Relaxed structures: amorphous Al55Si45 oxynitride with 42% N

A learned potential made each cell by melting and quenching, and DFT then relaxed it at 0 K.

A cell of the glass, with its volume free (Al23N25O35Si19), relaxed in r2SCAN+rVV10:
102
Lattice="10.3976 0 0 0 10.3976 0 0 0 10.3976" pbc="T T T"
Si 2.16 0.776 0.078
O 7.552 7.071 0.192
Si 5.139 9.322 0.356
O 4.76 0.554 0.548
O 2.494 9.767 0.742
Al 1.887 8.177 0.789
O 0.124 8.461 1.089
O 2.236 4.441 1.162
N 10.047 5.609 1.329
N 2.157 1.803 1.438
Al 0.349 2.182 1.404
N 7.264 4.583 1.374
N 4.678 3.304 1.479
O 2.927 7.292 1.793
O 8.372 9.913 1.806
N 6.632 1.512 2.033
Si 3.143 3.099 1.973
N 5.038 8.962 2.04
Si 0.993 5.013 2.106
Al 9.153 8.454 2.216
Al 5.046 0.433 2.374
Al 6.263 3.393 2.365
Al 8.491 5.394 2.385
O 9.361 1.786 2.609
Si 7.984 0.766 2.714
O 0.536 3.484 2.745
Si 4.193 7.667 2.732
O 5.132 6.337 2.884
O 8.308 7.064 2.908
O 1.597 5.765 3.353
N 3.02 2.987 3.789
Si 9.676 3.038 3.79
N 8.715 4.355 3.881
O 4.137 0.481 3.98
O 9.369 8.96 3.951
N 6.005 3.934 4.213
O 7.714 0.602 4.292
Al 2.482 1.207 4.286
Si 5.447 5.601 4.298
Al 2.392 4.644 4.388
O 3.755 7.96 4.373
N 1.553 9.926 4.461
Al 8.363 7.376 4.667
Si 0.289 8.852 4.867
O 10.316 7.073 4.951
O 10.057 2.267 5.118
Al 4.48 3.398 5.112
N 3.917 5.305 5.118
N 6.773 6.32 5.186
Al 4.308 9.49 5.224
Al 7.611 4.611 5.329
O 1.062 4.421 5.502
N 6.039 9.226 5.626
Si 7.008 0.197 5.722
Al 3.308 6.921 5.947
Si 0.319 5.84 6.044
O 6.146 1.473 6.172
Si 1.717 10.192 6.215
N 2.028 1.492 6.25
O 8.294 8.005 6.337
Al 0.638 2.848 6.483
Al 6.37 7.645 6.534
N 0.213 9.367 6.527
N 9.263 5.19 6.575
N 3.123 9.333 6.713
N 1.63 6.607 6.83
O 8.181 0.106 6.873
O 4.348 2.995 6.864
O 7.216 3.808 7.002
O 4.644 7.058 7.056
Si 9.057 9.173 7.207
Al 5.994 2.577 7.471
Al 2.968 2.273 7.812
Si 8.63 4.238 7.773
O 9.537 2.737 7.866
O 1.594 3.432 7.895
O 6.58 7.534 8.317
Si 1.668 6.734 8.509
Al 3.08 9.284 8.553
Al 4.815 6.666 8.79
N 9.007 8.753 8.842
O 2.886 0.684 8.935
O 3.03 5.943 9.037
O 5.931 2.326 9.212
N 8.44 4.891 9.317
O 0.68 5.58 9.263
N 1.577 8.26 9.256
Si 9.736 2.011 9.425
O 3.399 3.152 9.41
Al 2.062 4.279 9.449
Si 7.48 8.296 9.464
N 5.599 5.247 9.591
O 4.301 8.398 9.595
Al 0.004 9.27 9.841
O 8.307 1.586 9.941
N 0.422 0.732 10
N 6.635 9.625 10.043
Al 4.949 3.609 10.091
Si 9.866 4.871 10.219
N 0.09 3.281 10.32
Si 7.084 5.453 10.335
Al 6.669 1.08 10.394

A cell of the glass, with its volume free (Al22N24O33Si18), relaxed in r2SCAN+rVV10:
97
Lattice="10.1697 0 0 0 10.1697 0 0 0 10.1697" pbc="T T T"
O 8.637 0.298 0.41
N 6.63 6.529 0.428
Al 10.123 4.471 0.616
Si 4.976 6.668 0.701
O 9.135 2.83 0.794
Si 0.406 7.693 1
Si 4.947 9.66 1.108
Si 1.994 0.023 1.21
N 8.888 7.993 1.281
O 0.636 6.125 1.419
N 3.621 0.427 1.455
O 4.311 5.39 1.462
O 4.436 8.017 1.534
O 8.627 5.086 1.569
Si 7.911 6.588 1.574
Si 8.107 9.527 1.6
Al 4.845 3.675 1.651
O 1.405 3.875 1.743
Al 2.253 5.434 1.707
O 6.464 3.329 1.779
N 1.616 8.606 1.799
N 6.433 9.687 1.98
Al 8.089 3.45 2.145
O 1.158 1.125 2.199
Al 2.138 2.582 2.698
Al 3.048 8.055 2.897
N 3.817 3.319 3.142
O 2.718 6.312 3.124
O 8.598 10.167 3.084
N 7.626 6.776 3.245
Al 9.99 1.168 3.491
N 8.769 2.726 3.698
Al 6.738 10.156 3.795
O 4.99 6.551 3.869
O 1.085 2.604 4.122
Al 3.971 5.136 4.148
O 3.777 9.079 4.154
Si 6.366 7.117 4.301
N 6.219 1.638 4.497
O 9.823 5.466 4.543
Si 8.728 6.587 4.55
Si 4.771 2.645 4.579
O 0.706 0.227 4.798
Al 9.915 3.739 4.843
Si 7.729 2.278 5.062
O 9.168 8.078 5.066
N 6.307 8.667 5.054
N 5.251 4.171 5.176
O 1.535 7.939 5.174
N 3.515 1.843 5.427
O 2.659 5.367 5.39
O 7.276 6.29 5.547
Si 4.593 8.854 5.528
Si 0.334 8.978 5.571
O 8.539 0.982 5.663
Al 1.649 1.802 5.698
Si 2.357 6.866 6.045
N 8.075 3.544 6.204
O 3.886 7.459 6.211
Al 6.6 4.64 6.267
N 0.662 3.344 6.417
Al 1.964 4.5 6.787
Si 3.767 1.135 6.946
Al 7.463 8.168 6.928
N 4.657 9.821 6.945
N 0.043 9.308 7.163
Al 8.977 0.459 7.278
N 2.126 1.122 7.427
N 1.458 6.231 7.388
Al 9.418 3.501 7.618
O 7.466 9.807 7.677
O 3.297 4.112 7.828
N 8.503 6.905 7.839
O 6.038 7.537 7.8
O 4.906 1.908 7.9
O 6.305 4.74 8.09
O 2.779 8.418 8.34
Al 4.545 8.401 8.289
Al 6.092 0.538 8.39
Si 10.004 6.374 8.376
N 9.652 1.781 8.48
Al 1.173 9.069 8.561
Al 6.983 6.317 8.735
Si 1.235 1.477 8.819
Al 5.773 3.185 8.824
N 9.789 4.771 8.969
Al 2.412 6.779 8.999
N 7.015 1.956 9.23
Si 2.987 3.854 9.36
O 4.222 6.869 9.427
N 0.679 7.485 9.475
O 1.826 2.781 9.607
O 5.278 9.555 9.603
N 1.271 0.17 9.854
Si 8.544 1.748 9.852
O 2.406 5.249 10.004
O 4.419 3.409 10.057

A cell of the glass, with its volume free (Al22N24O33Si18), relaxed in r2SCAN+rVV10:
97
Lattice="10.2918 0 0 0 10.2918 0 0 0 10.2918" pbc="T T T"
Al 7.987 3.227 0.006
O 2.672 5.744 0.057
Al 1.256 9.265 0.22
O 7.717 0.084 0.303
Si 1.195 6.297 0.282
Al 4.541 8.497 0.531
O 3.303 3.274 0.619
Al 6.089 1.169 0.946
O 5.016 5.35 0.915
O 6.28 8.196 0.975
O 0.123 5.419 1.149
O 1.329 7.729 1.098
O 10.208 10.078 1.241
Al 7.851 7.661 1.418
N 8.609 3.379 1.737
N 7.756 5.95 2.036
O 4.463 1.397 2.089
Si 3.263 2.547 2.052
Si 9.156 4.922 2.106
O 3.861 8.077 2.177
Al 6.01 5.388 2.308
O 1.931 1.641 2.388
O 6.854 1.192 2.628
Si 9.864 9.617 2.799
Al 7.473 2.786 3.005
N 8.527 8.497 2.958
Al 2.229 8.066 3.074
O 3.459 3.559 3.266
O 6.09 3.885 3.265
N 1.147 9.521 3.442
O 9.196 0.605 3.588
O 1.389 6.691 3.559
Si 4.852 8.06 3.614
N 5.679 9.46 3.733
Al 7.415 10.049 3.72
Al 4.81 0.734 3.757
Si 1.741 0.782 3.774
N 9.435 5.257 3.811
N 5.829 6.642 3.77
Al 7.943 6.706 3.771
Al 4.71 3.547 4.456
Si 0.599 5.774 4.534
O 3.446 8.003 4.537
O 3.137 0.545 4.568
O 1.409 4.402 4.708
O 0.872 1.792 4.83
O 7.978 2.795 4.751
N 5.062 1.89 5.181
Al 9.35 1.28 5.309
Al 8.765 4.261 5.333
N 7.548 0.456 5.518
N 7.596 5.729 5.513
Si 5.848 6.072 5.485
Si 1.205 3.218 5.77
N 4.807 4.786 5.765
O 8.301 8.212 5.757
Al 6.672 1.969 5.963
N 0.025 6.342 6.13
Al 3.789 0.959 6.378
Si 8.653 6.769 6.376
N 5.385 7.349 6.42
Al 3.507 7.857 6.353
N 9.903 3.275 6.504
N 9.763 0.011 6.611
N 2.652 3.282 6.635
Si 8.178 9.653 6.63
Si 3.63 4.728 7.027
N 2.755 6.225 7.039
O 1.544 8.424 7.095
N 4.21 9.514 7.14
O 2.021 0.764 7.291
Si 1.21 6.775 7.392
O 6.573 2.798 7.482
Si 5.62 8.55 7.519
Si 0.817 9.919 7.527
O 8.259 6.662 7.902
N 7.117 9.309 7.922
Al 2.486 2.369 8.227
N 4.188 1.648 8.321
Al 9.915 3.263 8.409
N 4.366 4.306 8.621
Si 5.43 2.829 8.677
Al 4.014 10.216 8.899
O 1.196 3.098 9.048
N 0.51 6.458 8.961
O 5.208 8.103 9.096
N 0.329 9.852 9.112
Si 9.104 6.256 9.2
O 8.818 4.596 9.306
O 9.017 2.079 9.38
Al 6.753 9.169 9.735
Al 9.341 0.468 10.041
O 2.989 9.33 10.104
N 6.242 2.687 10.186
O 8.658 7.427 10.212
Si 3.902 4.679 10.255
O 5.25 10.211 10.265

A cell of the glass, with its volume free (Al22N24O33Si18), relaxed in r2SCAN+rVV10:
97
Lattice="10.3421 0 0 0 10.3421 0 0 0 10.3421" pbc="T T T"
Al 5.579 5.691 0.05
N 6.615 8.673 0.177
N 6.291 1.406 0.422
O 0.582 3.135 0.519
Al 9.517 4.265 0.52
Al 0.063 7.487 0.508
O 8.689 0.026 0.588
N 4.125 6.63 0.579
Si 7.015 10.262 0.741
O 1.839 7.538 0.944
O 3.271 0.286 1.088
O 6.966 5.749 1.132
O 3.41 2.798 1.192
O 8.179 3.239 1.185
Al 2.035 3.875 1.152
Al 7.234 7.447 1.59
Si 2.985 6.65 1.814
O 0.585 9.775 1.845
N 9.093 7.698 1.923
O 9.582 5.068 2.109
Si 3.373 1.469 2.213
O 2.15 5.227 2.23
Al 6.296 1.702 2.297
Al 9.164 9.644 2.286
Al 7.744 4.495 2.434
N 7.118 10.241 2.515
O 6.492 3.34 2.943
N 1.945 1.491 3.248
N 4.679 1.623 3.243
Si 9.456 6.39 3.169
N 6.369 7.631 3.177
Si 1.01 0.003 3.29
O 3.279 7.058 3.35
Si 6.425 9.204 3.75
N 8.05 5.681 3.87
Al 5.068 3.526 4.035
N 9.793 10.271 3.956
O 3.226 3.771 4.109
Al 1.774 5.343 4.098
N 0.503 6.708 4.078
O 1.933 9.291 4.172
Si 6.564 6.352 4.316
O 5.408 5.219 4.363
Al 3.524 8.439 4.411
Si 2.039 2.68 4.51
O 0.782 3.789 4.481
N 4.946 9.502 4.482
Al 4.774 0.882 5.002
Al 0.991 8.076 5.228
N 7.465 9.411 5.161
O 5.627 2.462 5.45
Si 9.104 9.903 5.434
O 1.945 5.383 5.995
N 6.439 6.998 5.958
N 2.863 7.945 6.125
N 1.995 2.425 6.207
O 8.831 0.92 6.273
N 10.06 8.782 6.348
Al 0.838 3.86 6.379
Si 6.804 8.565 6.448
N 3.918 0.583 6.591
O 9.218 3.404 6.688
Si 2.836 6.429 6.911
Al 5.99 3.037 7.05
O 4.307 5.745 7.122
O 6.734 4.61 7.189
Si 5.89 5.966 7.166
Si 3.211 1.906 7.289
Al 3.693 9.287 7.304
Si 8.722 1.995 7.395
O 9.386 6.377 7.543
O 5.49 8.832 7.62
O 4.388 3.063 7.779
Si 9.466 7.994 7.786
N 7.824 8.591 7.842
Al 9.117 4.737 7.91
O 7.213 2.178 8.043
N 0.662 4.044 8.226
N 2.171 6.593 8.451
O 9.669 1.481 8.649
O 6.118 6.612 8.79
Si 6.542 8.277 8.903
N 2.759 1.804 8.989
Si 1.428 5.258 9.1
N 3.159 9.266 9.064
Al 0.877 2.324 9.258
N 10.088 8.439 9.308
O 8.422 4.156 9.383
Al 3.96 3.159 9.632
Al 9.881 10.195 9.661
Al 2.95 7.625 9.797
Si 2.651 0.275 9.89
O 2.662 4.451 9.916
O 1.042 0.597 10.038
O 5.547 3.963 9.964
Al 7.127 2.945 10.058
O 0.262 5.723 10.219

A cell of the glass, with its volume free (Al23N25O35Si19), relaxed in r2SCAN+rVV10:
102
Lattice="10.6241 0 0 0 10.6241 0 0 0 10.6241" pbc="T T T"
N 8.31 1.828 0.039
O 6.439 4.73 0.036
N 5.492 7.419 0.139
Si 2.07 2.942 0.328
Si 9.648 2.791 0.434
N 0.651 6.601 0.676
O 2.632 1.112 0.804
O 9.351 8.899 0.942
Al 2.726 9.596 0.906
Si 6.916 1.818 1.092
Al 4.444 6.863 1.545
O 5.605 9.53 1.507
Si 6.018 4.544 1.633
N 4.422 5.082 1.704
N 2.98 7.929 1.805
O 9.773 2.827 2.029
N 2.05 3.149 2.029
Si 1.471 7.085 2.132
N 6.431 3.01 2.183
O 7.012 5.695 2.348
O 7.059 0.678 2.516
Si 2.625 1.37 2.564
O 2.906 10.294 2.577
Al 3.083 4.517 2.715
O 0.467 8.162 2.765
Al 9.468 8.818 2.772
Si 6.558 9.716 2.836
N 7.629 8.394 2.968
Al 0.494 2.969 3.06
O 5.147 7.322 3.213
O 1.113 1.305 3.33
Si 6.781 6.964 3.32
Al 3.864 8.933 3.299
Al 5.814 1.759 3.438
N 3.97 1.935 3.433
N 1.923 5.918 3.36
O 9.696 10.061 3.89
N 5.403 9.971 4.035
O 3.726 4.444 4.402
Al 0.17 0.489 4.607
N 0.478 3.8 4.685
Si 0.811 5.468 4.652
Si 4.021 2.895 4.827
O 10.059 6.315 4.784
O 7.136 6.4 4.835
Al 3.413 6.343 4.997
O 5.703 2.525 5.141
N 3.446 8.446 5.064
O 1.616 0.124 5.611
N 9.608 1.554 5.602
Al 8.637 5.753 5.595
Si 4.925 9.433 5.601
O 1.822 5.961 5.931
Si 10.121 3.157 6
O 3.157 2.453 6.078
O 8.818 4.127 6.103
Al 2.009 9.082 6.053
N 4.678 6.107 6.251
O 4.678 0.325 6.36
Al 6.319 6.86 6.461
N 6.008 8.646 6.606
Al 5.839 1.692 6.739
Al 2.9 0.813 6.783
O 8.786 9.579 6.818
Si 9.037 0.698 6.932
N 0.682 8.287 6.985
O 8.045 6.555 7.101
O 0.245 3.032 7.447
N 7.369 0.927 7.535
Al 1.281 6.638 7.525
O 2.872 9.723 7.478
Al 7.119 9.6 7.598
Si 4.15 5.929 7.797
Si 10.207 9.271 7.788
O 5.115 2.595 8.025
N 10.293 0.35 8.092
O 3.337 4.567 8.134
O 2.975 7.076 8.339
N 2.619 1.607 8.469
Al 0.747 1.773 8.545
Si 3.623 3.02 8.495
O 5.641 6.055 8.515
Al 9.106 6.631 8.503
N 0.101 5.848 8.619
Al 2.86 8.844 8.94
N 9.622 8.356 9.077
Al 7.193 0.95 9.452
N 6.923 9.57 9.52
O 7.866 6.766 9.832
Si 6.329 6.186 9.991
N 4.007 9.75 10.089
Al 4.026 1.071 10.178
O 3.63 2.938 10.213
Si 0.39 5.307 10.197
Al 8.241 8.534 10.245
O 1.549 9.149 10.21
O 1.717 4.392 10.303
O 0.53 2.19 10.363
O 9.706 4.337 10.537
Si 5.53 9.128 10.534
N 5.794 1.251 10.588
Al 0.109 8.213 10.597

A cell of the glass, with its volume free (Al22N24O33Si18), relaxed in r2SCAN+rVV10:
97
Lattice="10.3495 0 0 0 10.3495 0 0 0 10.3495" pbc="T T T"
Si 9.43 2.318 0.038
O 5.734 4.349 0.117
O 2.016 8.903 0.137
N 0.494 3.206 0.288
O 2.992 3.948 0.405
Al 6.88 3.066 0.77
Al 0.824 4.866 1.141
Al 5.489 0.8 1.324
N 0.888 6.799 1.28
O 8.53 2.226 1.432
Al 4.471 3.991 1.366
O 3.697 7.199 1.446
Al 7.105 8.685 1.378
O 4.038 10.225 1.557
O 5.311 2.476 1.719
Al 2.251 8.058 1.67
O 6.371 7.173 1.814
O 9.541 4.986 1.967
O 8.67 8.191 2.147
O 7.115 4.13 2.235
Al 9.719 6.692 2.274
O 6.667 10.2 2.3
Si 4.926 6.818 2.367
O 1.747 4.38 2.57
Al 8.731 3.576 2.739
N 4.7 5.176 2.837
Si 3.402 0.243 2.988
N 1.874 1.133 3.016
Si 1.666 2.829 3.285
N 2.352 9.087 3.321
O 0.031 2.886 3.565
Al 3.061 4.999 3.723
O 9.884 9.878 3.676
Al 6.346 4.543 3.826
N 4.785 7.802 3.83
Si 8.939 8.541 3.788
Si 1.089 10.241 3.915
Al 6.519 0.224 4.069
N 4.613 0.758 4.09
N 9.868 7.137 4.074
N 3.026 3.233 4.167
Si 3.214 8.013 4.43
N 8.136 3.837 4.527
N 2.338 6.552 4.479
N 7.434 8.835 4.614
Si 6.116 7.697 4.86
Si 4.21 2.267 4.952
N 5.585 3.287 5.036
O 6.614 6.106 4.963
Al 9.812 3.527 5.126
Si 0.722 6.498 5.091
N 7.564 1.153 5.207
Si 7.131 2.787 5.529
O 1.267 10.311 5.534
O 0.489 4.936 5.595
O 3.294 8.888 5.815
N 3.35 2.025 6.432
N 0.042 2.399 6.467
O 0.656 7.438 6.481
N 5.839 7.971 6.532
Al 8.761 1.39 6.656
Al 7.603 9.126 6.685
Al 1.607 1.394 6.835
Al 6.871 6.427 6.819
Al 1.718 8.909 6.782
O 8.294 7.463 6.935
O 3.006 5.018 7.042
N 7.756 2.874 7.135
O 9.252 10.083 7.151
Al 4.396 8.708 7.337
Si 3.351 3.37 7.442
Al 0.531 3.99 7.429
Al 9.709 6.925 7.799
O 2.923 7.732 7.778
O 6.891 10.291 7.768
N 9.533 5.074 8.011
N 1.451 10.256 8.078
Si 8.109 4.144 8.178
N 6.797 5.254 8.159
Si 2.936 6.171 8.231
N 1.9 3.092 8.307
O 4.711 3.495 8.291
Si 10.144 9.94 8.584
N 4.443 9.844 8.738
Si 5.401 4.806 8.95
O 4.342 6.035 9.022
N 9.998 8.3 9.006
O 1.569 6.098 9.085
Si 6.056 10.229 9.14
Al 2.807 10.186 9.504
O 9.637 0.892 9.558
O 8.196 3.307 9.696
Si 2.038 2.828 9.994
Al 0.96 7.554 9.961
O 6.21 1.241 10.113
O 6.746 9.101 10.116
O 2.621 1.378 10.268
